Relaxed structures from a DFT study of Sn on Si's site at the Frank partial of interstitial type in Si (Fd-3m)

They can include metastable forms and reference structures, such as a clean host or a free molecule. Learned potentials proposed many of the starting structures, and made any amorphous part.

The defect in the dipole's cell (Si623Sn), relaxed in r2SCAN:
624
Lattice="20.0514 -20.3168 -0.0005 20.2121 20.3168 -0.0013 0 0 15.3992" pbc="T T T"
Si 25.358 -12.393 0.02
Si 18.647 -9.761 0.017
Si 14.122 -9.156 0.002
Si 20.894 -9.015 0.039
Si 14.134 -6.767 0.042
Si 25.557 6.787 0.04
Si 18.795 9.022 0.039
Si 25.576 9.181 0.002
Si 21.043 9.773 0.017
Si 14.334 12.401 0.021
Si 25.372 -10.051 0.059
Si 27.656 -9.522 0.103
Si 27.653 -7.141 0.12
Si 20.914 -6.667 0.079
Si 29.918 -6.564 0.132
Si 23.191 -5.985 0.101
Si 16.368 -5.896 0.067
Si 23.227 -3.614 0.14
Si 16.38 -3.517 0.118
Si 11.797 -2.812 0.119
Si 18.658 -2.738 0.129
Si 21.031 2.751 0.128
Sn 27.938 2.768 0.114
Si 23.309 3.534 0.117
Si 16.447 3.605 0.14
Si 23.322 5.914 0.066
Si 16.491 5.981 0.1
Si 9.776 6.561 0.132
Si 18.77 6.67 0.079
Si 12.04 7.143 0.119
Si 12.037 9.524 0.103
Si 14.32 10.057 0.059
Si 29.939 -4.171 0.178
Si 25.508 -2.919 0.168
Si 18.707 -0.366 0.192
Si 20.983 0.378 0.193
Si 14.162 2.894 0.167
Si 9.757 4.164 0.176
Si 25.488 -0.511 0.285
Si 14.172 0.473 0.279
Si 11.912 -0.296 0.424
Si 27.771 0.107 0.451
Si 8.3 -1.339 1.472
Si 31.381 1.357 1.47
Si 6.013 -1.135 1.596
Si 33.67 1.15 1.599
Si 19.749 -19.146 1.749
Si 35.845 -1.943 1.737
Si 33.736 -1.112 1.655
Si 5.955 1.126 1.655
Si 3.845 1.956 1.738
Si 37.815 1.981 1.731
Si 22.088 18.351 1.731
Si 19.942 19.16 1.748
Si 17.568 -15.995 1.835
Si 6.384 -4.767 1.839
Si 8.502 -3.635 1.839
Si 31.233 3.66 1.848
Si 22.129 16.01 1.834
Si 24.12 -16.061 1.868
Si 19.761 -15.203 1.853
Si 26.442 -13.252 1.944
Si 13.088 -13.203 1.867
Si 19.756 -12.872 1.897
Si 15.27 -12.228 1.887
Si 21.99 -12.146 1.919
Si 15.274 -9.871 1.925
Si 10.807 -9.573 1.89
Si 17.502 -9.017 1.946
Si 10.853 -7.194 1.887
Si 33.33 -4.731 1.898
Si 35.624 -4.244 1.869
Si 6.363 4.739 1.897
Si 33.341 4.788 1.851
Si 28.84 7.215 1.887
Si 22.191 9.033 1.946
Si 28.882 9.594 1.89
Si 24.418 9.892 1.923
Si 17.703 12.156 1.919
Si 24.427 12.249 1.885
Si 19.937 12.886 1.896
Si 26.611 13.225 1.864
Si 13.25 13.259 1.945
Si 19.935 15.217 1.853
Si 28.739 -10.441 2.032
Si 22.008 -9.811 1.961
Si 24.283 -9.187 1.986
Si 31 -7.497 2.043
Si 24.303 -6.825 2.023
Si 17.516 -6.656 1.988
Si 26.583 -6.211 2.05
Si 12.975 -6.031 1.97
Si 19.778 -5.883 2.008
Si 12.964 -3.594 2.035
Si 15.225 -2.736 2.05
Si 19.877 3.53 2.049
Si 19.911 5.894 2.007
Si 26.703 6.069 1.986
Si 13.106 6.208 2.047
Si 22.172 6.671 1.988
Si 15.385 6.828 2.021
Si 8.694 7.496 2.042
Si 15.407 9.191 1.986
Si 17.682 9.82 1.961
Si 10.954 10.442 2.032
Si 26.616 -3.807 2.087
Si 19.809 -3.519 2.05
Si 22.096 -2.791 2.069
Si 22.119 -0.412 2.127
Si 17.567 0.422 2.125
Si 24.432 2.749 2.071
Si 17.59 2.799 2.067
Si 10.79 3.156 2.136
Si 13.068 3.8 2.083
Si 28.903 -3.191 2.152
Si 15.301 -0.341 2.177
Si 24.385 0.347 2.183
Si 26.652 3.651 2.153
Si 10.877 0.718 2.424
Si 28.824 -0.776 2.462
Si 8.826 -0.069 3.334
Si 30.867 0.076 3.331
Si 5.036 -1.926 3.543
Si 34.655 1.941 3.544
Si 32.54 -1.587 3.576
Si 2.882 -1.157 3.646
Si 36.809 1.171 3.645
Si 7.154 1.596 3.574
Si 20.761 -18.342 3.678
Si 36.844 -1.142 3.662
Si 2.847 1.155 3.662
Si 18.93 18.356 3.678
Si 20.836 -16.001 3.774
Si 23.051 -15.263 3.796
Si 16.484 -15.226 3.771
Si 16.436 -12.905 3.808
Si 23.08 -12.949 3.841
Si 18.647 -12.098 3.826
Si 11.954 -10.231 3.816
Si 9.705 -6.539 3.802
Si 5.18 -4.215 3.755
Si 9.725 -4.15 3.787
Si 32.247 -3.874 3.82
Si 7.446 3.881 3.818
Si 29.968 4.171 3.778
Si 34.533 4.231 3.764
Si 29.99 6.561 3.801
Si 32.125 7.722 3.793
Si 27.736 10.254 3.816
Si 21.047 12.114 3.825
Si 27.781 12.617 3.795
Si 23.259 12.923 3.806
Si 16.613 12.96 3.841
Si 23.224 15.244 3.764
Si 16.643 15.274 3.796
Si 18.858 16.014 3.773
Si 25.359 -12.393 3.87
Si 25.372 -10.051 3.909
Si 18.649 -9.758 3.868
Si 14.115 -9.164 3.852
Si 20.897 -9.01 3.889
Si 14.131 -6.773 3.892
Si 20.92 -6.66 3.929
Si 16.366 -5.899 3.917
Si 23.32 5.915 3.918
Si 16.491 5.981 3.95
Si 18.769 6.671 3.929
Si 25.55 6.809 3.901
Si 18.794 9.022 3.889
Si 25.57 9.196 3.859
Si 21.042 9.773 3.867
Si 14.32 10.057 3.909
Si 14.335 12.401 3.87
Si 27.657 -9.523 3.954
Si 27.653 -7.142 3.972
Si 29.92 -6.571 3.988
Si 23.199 -5.973 3.951
Si 29.939 -4.181 4.039
Si 23.24 -3.597 3.991
Si 16.378 -3.519 3.968
Si 25.527 -2.891 4.02
Si 11.797 -2.812 3.969
Si 18.656 -2.739 3.979
Si 18.704 -0.367 4.043
Si 20.978 0.377 4.045
Si 21.015 2.75 3.987
Si 27.891 2.83 4
Si 14.161 2.894 4.017
Si 23.284 3.532 3.981
Si 16.446 3.605 3.99
Si 9.757 4.164 4.026
Si 9.776 6.561 3.982
Si 12.04 7.142 3.969
Si 12.037 9.524 3.954
Si 25.516 -0.469 4.133
Si 14.172 0.473 4.129
Si 11.912 -0.296 4.274
Si 27.777 0.297 4.279
Si 8.3 -1.339 5.322
Si 31.388 1.35 5.32
Si 6.013 -1.135 5.446
Si 33.677 1.149 5.447
Si 33.738 -1.113 5.506
Si 5.955 1.126 5.504
Si 19.749 -19.146 5.599
Si 35.847 -1.944 5.588
Si 3.845 1.956 5.588
Si 37.815 1.981 5.581
Si 22.088 18.352 5.58
Si 19.941 19.16 5.598
Si 24.122 -16.061 5.718
Si 17.573 -15.995 5.688
Si 19.765 -15.203 5.705
Si 13.083 -13.208 5.715
Si 19.758 -12.871 5.747
Si 15.266 -12.231 5.736
Si 10.807 -9.574 5.739
Si 10.853 -7.195 5.736
Si 6.383 -4.765 5.689
Si 33.33 -4.731 5.748
Si 35.625 -4.244 5.719
Si 8.502 -3.634 5.689
Si 31.19 3.649 5.68
Si 6.365 4.739 5.747
Si 33.311 4.783 5.686
Si 28.837 7.214 5.734
Si 28.884 9.594 5.739
Si 24.424 12.256 5.738
Si 19.936 12.886 5.746
Si 26.61 13.227 5.715
Si 19.934 15.217 5.702
Si 22.128 16.011 5.683
Si 26.443 -13.252 5.794
Si 21.991 -12.143 5.769
Si 15.272 -9.874 5.774
Si 22.011 -9.808 5.811
Si 24.286 -9.182 5.836
Si 17.501 -9.018 5.796
Si 17.516 -6.657 5.838
Si 12.974 -6.032 5.82
Si 26.715 6.052 5.819
Si 22.17 6.673 5.839
Si 22.188 9.035 5.796
Si 15.407 9.191 5.835
Si 17.681 9.821 5.81
Si 24.414 9.901 5.778
Si 17.703 12.156 5.768
Si 13.251 13.259 5.795
Si 28.74 -10.442 5.882
Si 31.002 -7.499 5.896
Si 24.306 -6.819 5.872
Si 26.587 -6.203 5.898
Si 19.779 -5.882 5.857
Si 26.623 -3.795 5.935
Si 12.964 -3.595 5.884
Si 19.81 -3.519 5.9
Si 22.098 -2.788 5.919
Si 15.224 -2.737 5.9
Si 24.463 2.749 5.901
Si 17.584 2.799 5.92
Si 19.868 3.531 5.904
Si 26.726 3.611 5.901
Si 13.067 3.8 5.932
Si 19.909 5.895 5.858
Si 13.105 6.207 5.897
Si 15.384 6.828 5.871
Si 8.694 7.496 5.892
Si 10.955 10.44 5.884
Si 28.901 -3.152 5.988
Si 22.121 -0.411 5.976
Si 15.299 -0.342 6.027
Si 17.565 0.422 5.975
Si 24.388 0.352 6.029
Si 10.789 3.156 5.985
Si 28.814 -0.711 6.28
Si 10.876 0.718 6.274
Si 8.826 -0.069 7.184
Si 30.864 0.082 7.185
Si 5.036 -1.924 7.393
Si 32.536 -1.584 7.425
Si 7.154 1.596 7.424
Si 34.654 1.94 7.394
Si 20.762 -18.342 7.528
Si 2.881 -1.157 7.496
Si 36.844 -1.141 7.513
Si 2.847 1.155 7.512
Si 36.809 1.172 7.495
Si 18.93 18.356 7.528
Si 20.841 -16.001 7.623
Si 23.055 -15.262 7.646
Si 16.471 -15.227 7.614
Si 5.179 -4.213 7.605
Si 9.725 -4.15 7.636
Si 29.968 4.167 7.63
Si 34.514 4.231 7.601
Si 29.987 6.558 7.648
Si 32.123 7.719 7.642
Si 27.781 12.616 7.643
Si 23.222 15.249 7.615
Si 16.643 15.274 7.646
Si 18.859 16.014 7.623
Si 16.434 -12.906 7.656
Si 23.082 -12.948 7.69
Si 25.36 -12.392 7.72
Si 18.646 -12.098 7.675
Si 11.954 -10.233 7.665
Si 18.649 -9.758 7.717
Si 14.115 -9.165 7.702
Si 20.898 -9.009 7.738
Si 14.131 -6.773 7.741
Si 9.704 -6.54 7.651
Si 32.247 -3.871 7.669
Si 7.446 3.881 7.669
Si 25.557 6.793 7.739
Si 18.793 9.023 7.738
Si 25.574 9.186 7.7
Si 21.04 9.775 7.716
Si 27.736 10.252 7.664
Si 21.046 12.116 7.675
Si 14.335 12.4 7.721
Si 23.256 12.93 7.656
Si 16.613 12.96 7.691
Si 25.373 -10.049 7.758
Si 27.658 -9.52 7.803
Si 27.654 -7.138 7.82
Si 20.921 -6.658 7.779
Si 29.918 -6.557 7.832
Si 23.2 -5.97 7.8
Si 16.366 -5.899 7.766
Si 23.242 -3.594 7.84
Si 16.379 -3.519 7.817
Si 11.796 -2.813 7.819
Si 18.657 -2.739 7.828
Si 21.028 2.751 7.828
Si 27.895 2.828 7.817
Si 23.307 3.532 7.817
Si 16.44 3.605 7.84
Si 23.323 5.914 7.765
Si 16.489 5.981 7.8
Si 9.776 6.56 7.832
Si 18.767 6.672 7.778
Si 12.04 7.141 7.819
Si 12.038 9.522 7.804
Si 14.32 10.057 7.759
Si 29.936 -4.159 7.878
Si 25.529 -2.885 7.868
Si 18.706 -0.366 7.892
Si 20.98 0.378 7.892
Si 14.157 2.894 7.867
Si 9.757 4.164 7.876
Si 25.518 -0.463 7.98
Si 14.17 0.472 7.979
Si 11.911 -0.296 8.124
Si 27.778 0.307 8.129
Si 8.3 -1.338 9.171
Si 31.39 1.355 9.173
Si 6.013 -1.135 9.296
Si 33.677 1.15 9.298
Si 19.749 -19.146 9.449
Si 35.844 -1.944 9.438
Si 33.734 -1.112 9.356
Si 5.955 1.126 9.355
Si 3.845 1.957 9.438
Si 37.815 1.981 9.43
Si 22.088 18.352 9.431
Si 19.942 19.16 9.448
Si 17.574 -15.994 9.528
Si 19.766 -15.202 9.549
Si 6.383 -4.764 9.538
Si 8.502 -3.634 9.538
Si 31.192 3.653 9.532
Si 33.312 4.784 9.534
Si 22.128 16.011 9.535
Si 24.122 -16.061 9.569
Si 26.443 -13.252 9.644
Si 13.083 -13.206 9.563
Si 19.758 -12.871 9.595
Si 15.266 -12.23 9.584
Si 21.992 -12.143 9.618
Si 15.273 -9.873 9.623
Si 10.807 -9.573 9.588
Si 17.501 -9.018 9.645
Si 10.853 -7.194 9.585
Si 33.33 -4.73 9.597
Si 35.625 -4.244 9.568
Si 6.364 4.74 9.597
Si 28.838 7.215 9.582
Si 22.188 9.035 9.643
Si 28.884 9.595 9.586
Si 24.413 9.901 9.617
Si 17.703 12.156 9.619
Si 24.424 12.256 9.582
Si 19.936 12.887 9.597
Si 26.61 13.227 9.563
Si 13.251 13.26 9.644
Si 19.934 15.217 9.553
Si 28.74 -10.441 9.731
Si 22.011 -9.808 9.66
Si 24.286 -9.182 9.685
Si 31.001 -7.497 9.739
Si 24.307 -6.818 9.721
Si 17.517 -6.656 9.687
Si 26.587 -6.201 9.747
Si 12.975 -6.032 9.669
Si 19.779 -5.882 9.707
Si 12.964 -3.595 9.734
Si 19.81 -3.518 9.749
Si 15.224 -2.737 9.749
Si 24.463 2.75 9.747
Si 19.868 3.531 9.744
Si 26.726 3.612 9.715
Si 19.908 5.895 9.705
Si 26.715 6.053 9.666
Si 13.105 6.207 9.748
Si 22.17 6.673 9.684
Si 15.384 6.828 9.722
Si 8.694 7.497 9.741
Si 15.407 9.191 9.686
Si 17.681 9.821 9.661
Si 10.955 10.442 9.73
Si 26.624 -3.794 9.783
Si 28.902 -3.15 9.837
Si 22.098 -2.788 9.768
Si 22.121 -0.411 9.824
Si 17.565 0.422 9.824
Si 17.584 2.798 9.765
Si 10.789 3.156 9.836
Si 13.067 3.8 9.783
Si 15.3 -0.342 9.876
Si 24.387 0.353 9.876
Si 28.814 -0.708 10.13
Si 10.876 0.718 10.124
Si 8.826 -0.069 11.034
Si 30.864 0.086 11.037
Si 5.036 -1.926 11.243
Si 34.656 1.941 11.245
Si 32.534 -1.583 11.276
Si 2.882 -1.157 11.346
Si 36.81 1.171 11.345
Si 7.154 1.596 11.274
Si 20.761 -18.342 11.378
Si 36.844 -1.142 11.362
Si 2.846 1.155 11.362
Si 34.537 4.234 11.437
Si 18.93 18.356 11.378
Si 20.836 -16 11.472
Si 23.051 -15.262 11.495
Si 16.487 -15.224 11.457
Si 16.437 -12.903 11.504
Si 23.08 -12.949 11.54
Si 18.649 -12.097 11.523
Si 11.954 -10.229 11.514
Si 9.705 -6.539 11.5
Si 5.18 -4.215 11.455
Si 9.725 -4.149 11.486
Si 32.248 -3.872 11.518
Si 7.446 3.881 11.519
Si 29.97 4.174 11.48
Si 29.99 6.564 11.496
Si 32.126 7.724 11.49
Si 25.57 9.197 11.542
Si 27.736 10.256 11.511
Si 21.048 12.114 11.525
Si 27.781 12.619 11.492
Si 23.26 12.923 11.507
Si 16.613 12.96 11.541
Si 23.224 15.244 11.465
Si 16.643 15.274 11.496
Si 18.858 16.014 11.473
Si 25.359 -12.393 11.569
Si 25.372 -10.05 11.608
Si 18.65 -9.757 11.566
Si 14.116 -9.163 11.551
Si 20.898 -9.009 11.588
Si 14.132 -6.772 11.59
Si 20.921 -6.659 11.628
Si 23.199 -5.972 11.65
Si 16.366 -5.899 11.616
Si 27.891 2.831 11.634
Si 23.319 5.916 11.612
Si 16.491 5.981 11.649
Si 18.769 6.671 11.628
Si 25.549 6.811 11.576
Si 18.794 9.022 11.588
Si 21.042 9.773 11.566
Si 14.32 10.058 11.609
Si 14.334 12.401 11.57
Si 27.657 -9.522 11.652
Si 27.653 -7.141 11.668
Si 29.919 -6.566 11.677
Si 29.939 -4.174 11.718
Si 23.242 -3.596 11.69
Si 16.379 -3.519 11.667
Si 25.529 -2.889 11.718
Si 11.797 -2.812 11.669
Si 18.656 -2.739 11.677
Si 18.706 -0.367 11.741
Si 20.98 0.377 11.741
Si 21.015 2.75 11.669
Si 14.161 2.894 11.717
Si 23.285 3.532 11.653
Si 16.446 3.605 11.69
Si 9.757 4.164 11.726
Si 9.776 6.561 11.682
Si 12.04 7.143 11.669
Si 12.037 9.524 11.653
Si 25.515 -0.467 11.827
Si 14.172 0.473 11.829
Si 11.912 -0.296 11.974
Si 27.773 0.302 11.98
Si 8.3 -1.339 13.021
Si 31.39 1.359 13.025
Si 6.013 -1.136 13.146
Si 33.677 1.149 13.148
Si 33.735 -1.112 13.205
Si 5.954 1.126 13.204
Si 19.748 -19.146 13.299
Si 35.844 -1.944 13.287
Si 3.845 1.956 13.288
Si 37.813 1.981 13.281
Si 22.088 18.351 13.28
Si 19.941 19.16 13.298
Si 24.12 -16.061 13.418
Si 17.568 -15.994 13.382
Si 19.761 -15.203 13.402
Si 13.091 -13.198 13.409
Si 19.756 -12.872 13.445
Si 15.272 -12.226 13.433
Si 10.807 -9.571 13.438
Si 10.853 -7.193 13.435
Si 6.384 -4.767 13.389
Si 33.33 -4.73 13.447
Si 35.624 -4.244 13.418
Si 8.502 -3.635 13.388
Si 31.245 3.668 13.353
Si 6.363 4.739 13.447
Si 33.348 4.795 13.367
Si 28.839 7.22 13.428
Si 28.882 9.598 13.434
Si 24.427 12.249 13.435
Si 19.937 12.886 13.446
Si 26.611 13.225 13.414
Si 19.935 15.217 13.403
Si 22.129 16.01 13.384
Si 26.442 -13.252 13.494
Si 21.99 -12.145 13.468
Si 15.275 -9.87 13.472
Si 22.009 -9.81 13.51
Si 24.284 -9.185 13.535
Si 17.503 -9.016 13.494
Si 17.517 -6.655 13.536
Si 12.975 -6.03 13.519
Si 26.654 3.659 13.46
Si 26.702 6.076 13.497
Si 22.172 6.671 13.536
Si 22.191 9.033 13.494
Si 15.407 9.191 13.535
Si 17.682 9.82 13.511
Si 24.419 9.892 13.473
Si 17.703 12.156 13.468
Si 13.25 13.26 13.495
Si 28.739 -10.441 13.581
Si 31 -7.496 13.59
Si 24.304 -6.823 13.571
Si 26.585 -6.207 13.596
Si 19.778 -5.883 13.556
Si 26.623 -3.801 13.631
Si 12.965 -3.594 13.584
Si 19.809 -3.519 13.598
Si 22.097 -2.79 13.617
Si 15.225 -2.736 13.599
Si 17.59 2.799 13.617
Si 24.434 2.751 13.577
Si 19.877 3.53 13.598
Si 13.068 3.8 13.633
Si 19.911 5.894 13.556
Si 13.106 6.208 13.597
Si 15.385 6.828 13.571
Si 8.694 7.496 13.591
Si 10.954 10.443 13.581
Si 28.911 -3.178 13.675
Si 22.122 -0.412 13.675
Si 15.301 -0.341 13.726
Si 24.39 0.348 13.725
Si 17.567 0.422 13.674
Si 10.79 3.156 13.685
Si 28.827 -0.757 13.96
Si 10.876 0.718 13.973
Si 8.826 -0.069 14.884
Si 30.857 0.082 14.882
Si 5.036 -1.926 15.093
Si 32.533 -1.582 15.125
Si 7.154 1.596 15.124
Si 34.652 1.941 15.096
Si 20.761 -18.342 15.228
Si 2.882 -1.158 15.196
Si 36.844 -1.142 15.211
Si 2.846 1.155 15.212
Si 36.808 1.172 15.195
Si 18.93 18.356 15.227
Si 20.835 -16.001 15.323
Si 23.051 -15.263 15.345
Si 16.476 -15.227 15.314
Si 5.18 -4.215 15.304
Si 9.726 -4.15 15.336
Si 34.521 4.232 15.3
Si 30.12 4.258 15.316
Si 30.016 6.613 15.346
Si 32.145 7.747 15.341
Si 27.782 12.615 15.343
Si 23.224 15.244 15.314
Si 16.642 15.274 15.346
Si 18.858 16.014 15.323
Si 16.433 -12.906 15.356
Si 23.079 -12.949 15.39
Si 18.645 -12.1 15.375
Si 11.963 -10.215 15.364
Si 9.705 -6.54 15.351
Si 32.248 -3.871 15.369
Si 7.445 3.881 15.368
Si 27.737 10.25 15.364
Si 21.048 12.113 15.374
Si 23.26 12.923 15.356
Si 16.613 12.96 15.39
